Relaxed structures from a DFT study of Ga on Si's site next to interstitial C in Si (Fd-3m)

They can include metastable forms, forms that only their symmetry keeps from distorting, and reference structures, such as a clean host or a free molecule. Many lattices were held, and may come from another functional. Learned potentials proposed many of the starting structures, and made any amorphous part.

A supercell with the defect (1 C, 1 Ga and 63 Si atoms, charge -1), relaxed in r2SCAN:
65
Lattice="10.8884 0 0 0 0 10.8885 0 -10.8885 0" pbc="T T T"
Si 0.655 -10.173 0.713
Si 6.163 -10.196 0.721
Si 8.856 -7.464 0.666
Si 3.415 -7.448 0.722
Si 0.674 -4.796 0.692
Si 6.146 -4.755 0.666
Si 3.437 -2.067 0.712
Si 8.814 -2.048 0.692
Si 7.491 -6.12 2.042
Si 10.189 -3.421 2.023
Si 2.035 -0.687 2.022
Si 7.476 -0.676 2.05
Si 4.778 -8.833 2.052
Si 10.187 -8.814 2.051
Si 2.045 -6.134 2.05
Si 4.797 -3.423 2.051
Si 3.396 -10.215 3.373
Si 8.786 -10.17 3.357
Si 0.672 -7.474 3.411
Si 6.131 -7.48 3.42
Si 3.441 -4.824 3.357
Si 8.844 -4.767 3.424
Si 0.663 -2.059 3.36
Si 6.137 -2.05 3.41
Si 2.043 -3.508 4.621
Si 10.102 -0.68 4.62
Si 2.046 -8.848 4.73
Si 4.764 -0.676 4.73
Si 7.463 -8.846 4.794
Si 4.764 -6.149 4.793
Si 10.217 -6.123 4.787
Si 7.488 -3.394 4.786
Si 0.528 -10.199 5.93
Si 3.413 -2.192 5.93
Si 8.848 -7.49 6.15
Si 0.736 -4.77 6.098
Si 6.121 -4.763 6.149
Si 8.84 -1.987 6.098
Si 6.071 -10.208 6.152
Si 3.403 -7.54 6.152
Si 1.763 -0.959 6.94
Ga 10.397 -3.213 7.422
Si 10.221 -8.878 7.487
Si 2.056 -6.143 7.464
Si 7.525 -6.086 7.515
Si 4.734 -3.39 7.487
Si 7.468 -0.666 7.464
Si 4.693 -8.918 7.561
C 2.172 -0.542 8.59
Si 8.832 -10.215 8.846
Si 0.698 -7.501 8.839
Si 6.115 -7.495 8.844
Si 3.396 -4.779 8.845
Si 8.941 -4.669 8.833
Si 6.11 -2.025 8.839
Si 3.379 -10.231 9.099
Si 0.933 -1.787 9.084
Si 7.491 -8.835 10.209
Si 4.775 -6.12 10.209
Si 10.209 -6.119 10.179
Si 7.491 -3.402 10.179
Si 2.044 -8.775 10.295
Si 2.072 -3.451 10.265
Si 4.835 -0.679 10.294
Si 10.158 -0.651 10.266

A supercell with the defect (1 C, 1 Ga and 63 Si atoms, charge -1), relaxed in HSE06:
65
Lattice="10.8884 0 0 0 0 10.8885 0 -10.8885 0" pbc="T T T"
Si 0.654 -10.173 0.712
Si 6.162 -10.197 0.721
Si 8.856 -7.464 0.666
Si 3.415 -7.448 0.723
Si 0.674 -4.797 0.693
Si 6.146 -4.755 0.666
Si 3.438 -2.067 0.711
Si 8.812 -2.049 0.693
Si 7.491 -6.12 2.041
Si 10.189 -3.422 2.023
Si 2.034 -0.688 2.02
Si 7.475 -0.677 2.05
Si 4.777 -8.834 2.052
Si 10.189 -8.812 2.051
Si 2.045 -6.134 2.051
Si 4.799 -3.421 2.05
Si 3.394 -10.216 3.374
Si 8.784 -10.166 3.354
Si 0.672 -7.475 3.413
Si 6.131 -7.481 3.421
Si 3.444 -4.825 3.355
Si 8.843 -4.768 3.424
Si 0.663 -2.06 3.36
Si 6.136 -2.05 3.412
Si 2.043 -3.512 4.617
Si 10.097 -0.681 4.615
Si 2.044 -8.851 4.733
Si 4.761 -0.678 4.732
Si 7.462 -8.846 4.795
Si 4.764 -6.149 4.794
Si 10.217 -6.124 4.786
Si 7.487 -3.395 4.785
Si 0.521 -10.203 5.928
Si 3.41 -2.199 5.93
Si 0.738 -4.773 6.094
Si 6.121 -4.764 6.15
Si 8.837 -1.985 6.094
Si 6.069 -10.208 6.152
Si 3.403 -7.542 6.152
Si 8.848 -7.49 6.151
Si 1.76 -0.961 6.943
Ga 10.411 -3.199 7.421
Si 10.22 -8.879 7.487
Si 2.056 -6.145 7.463
Si 7.528 -6.083 7.516
Si 4.733 -3.392 7.487
Si 7.466 -0.666 7.463
Si 4.695 -8.916 7.563
C 2.173 -0.538 8.587
Si 8.83 -10.216 8.846
Si 0.697 -7.501 8.839
Si 6.118 -7.493 8.845
Si 3.395 -4.78 8.845
Si 8.945 -4.666 8.832
Si 6.111 -2.025 8.839
Si 3.379 -10.23 9.099
Si 0.944 -1.777 9.101
Si 7.492 -8.835 10.21
Si 4.775 -6.119 10.21
Si 10.209 -6.118 10.178
Si 7.493 -3.402 10.178
Si 2.044 -8.775 10.295
Si 2.072 -3.452 10.267
Si 4.835 -0.678 10.293
Si 10.157 -0.65 10.268

A supercell with the defect (1 C, 1 Ga and 63 Si atoms, charge -1), relaxed in PBEsol:
65
Lattice="10.8884 0 0 0 0 10.8885 0 -10.8885 0" pbc="T T T"
Si 0.654 -10.173 0.71
Si 6.156 -10.195 0.719
Si 3.415 -7.451 0.724
Si 8.858 -7.459 0.662
Si 0.666 -4.803 0.697
Si 6.151 -4.754 0.663
Si 3.438 -2.068 0.709
Si 8.803 -2.054 0.699
Si 10.191 -8.806 2.05
Si 7.494 -6.117 2.042
Si 4.804 -3.42 2.05
Si 10.186 -3.422 2.028
Si 2.033 -0.689 2.018
Si 4.778 -8.833 2.055
Si 2.044 -6.138 2.053
Si 7.466 -0.676 2.052
Si 8.78 -10.161 3.346
Si 3.449 -4.828 3.35
Si 3.394 -10.218 3.371
Si 0.673 -7.475 3.422
Si 6.134 -7.479 3.419
Si 8.844 -4.768 3.431
Si 0.664 -2.058 3.361
Si 6.135 -2.05 3.422
Si 2.042 -3.516 4.612
Si 10.092 -0.681 4.607
Si 2.051 -8.854 4.736
Si 4.758 -0.672 4.737
Si 7.464 -8.844 4.794
Si 4.767 -6.149 4.793
Si 10.218 -6.121 4.796
Si 7.491 -3.394 4.795
Si 0.515 -10.201 5.926
Si 3.412 -2.205 5.931
Si 0.737 -4.763 6.104
Si 8.847 -1.985 6.102
Si 6.07 -10.203 6.151
Si 3.407 -7.542 6.151
Si 8.849 -7.492 6.154
Si 6.121 -4.764 6.152
Si 1.722 -0.999 6.927
Ga 10.434 -3.175 7.42
Si 10.22 -8.882 7.493
Si 2.057 -6.146 7.461
Si 7.538 -6.074 7.517
Si 4.733 -3.395 7.492
Si 7.465 -0.665 7.461
Si 4.7 -8.911 7.565
C 2.157 -0.533 8.579
Si 8.825 -10.217 8.846
Si 0.699 -7.503 8.836
Si 6.124 -7.488 8.842
Si 3.397 -4.788 8.846
Si 8.965 -4.647 8.816
Si 6.112 -2.027 8.836
Si 3.382 -10.227 9.087
Si 0.933 -1.787 9.111
Si 7.49 -8.833 10.211
Si 4.779 -6.123 10.212
Si 10.209 -6.117 10.169
Si 7.496 -3.405 10.171
Si 2.045 -8.778 10.29
Si 2.075 -3.465 10.272
Si 4.833 -0.682 10.285
Si 10.144 -0.65 10.276

A supercell with the defect (1 C, 1 Ga and 63 Si atoms, charge -1), relaxed in RPBE:
65
Lattice="10.8884 0 0 0 0 10.8885 0 -10.8885 0" pbc="T T T"
Si 0.655 -10.173 0.71
Si 6.159 -10.194 0.719
Si 8.857 -7.461 0.664
Si 3.416 -7.449 0.724
Si 0.668 -4.802 0.696
Si 6.149 -4.754 0.664
Si 3.438 -2.067 0.71
Si 8.806 -2.053 0.699
Si 10.19 -8.809 2.049
Si 7.492 -6.119 2.042
Si 4.802 -3.421 2.049
Si 10.187 -3.423 2.027
Si 2.033 -0.689 2.02
Si 4.778 -8.833 2.055
Si 2.044 -6.138 2.054
Si 7.468 -0.677 2.052
Si 8.78 -10.162 3.348
Si 3.394 -10.217 3.372
Si 0.672 -7.476 3.418
Si 6.133 -7.479 3.42
Si 3.449 -4.827 3.351
Si 8.843 -4.768 3.428
Si 0.663 -2.059 3.362
Si 6.134 -2.05 3.419
Si 2.044 -3.514 4.614
Si 10.093 -0.679 4.61
Si 2.048 -8.854 4.736
Si 4.758 -0.674 4.736
Si 7.464 -8.844 4.795
Si 4.766 -6.149 4.794
Si 10.216 -6.124 4.792
Si 7.487 -3.395 4.791
Si 0.519 -10.203 5.928
Si 3.412 -2.202 5.931
Si 0.74 -4.772 6.096
Si 8.838 -1.982 6.095
Si 6.07 -10.204 6.15
Si 3.406 -7.541 6.15
Si 8.849 -7.492 6.154
Si 6.121 -4.765 6.152
Si 1.722 -1 6.932
Ga 10.425 -3.185 7.42
Si 10.221 -8.882 7.491
Si 2.058 -6.147 7.462
Si 7.535 -6.077 7.517
Si 4.734 -3.393 7.49
Si 7.464 -0.665 7.462
Si 4.702 -8.909 7.562
C 2.164 -0.526 8.58
Si 8.827 -10.216 8.846
Si 0.699 -7.503 8.838
Si 6.123 -7.488 8.841
Si 3.397 -4.784 8.845
Si 8.955 -4.657 8.825
Si 6.112 -2.026 8.837
Si 3.39 -10.22 9.088
Si 0.94 -1.779 9.113
Si 7.491 -8.833 10.21
Si 4.778 -6.122 10.211
Si 10.209 -6.119 10.173
Si 7.494 -3.404 10.174
Si 2.045 -8.776 10.292
Si 2.074 -3.462 10.271
Si 4.835 -0.68 10.288
Si 10.146 -0.65 10.275
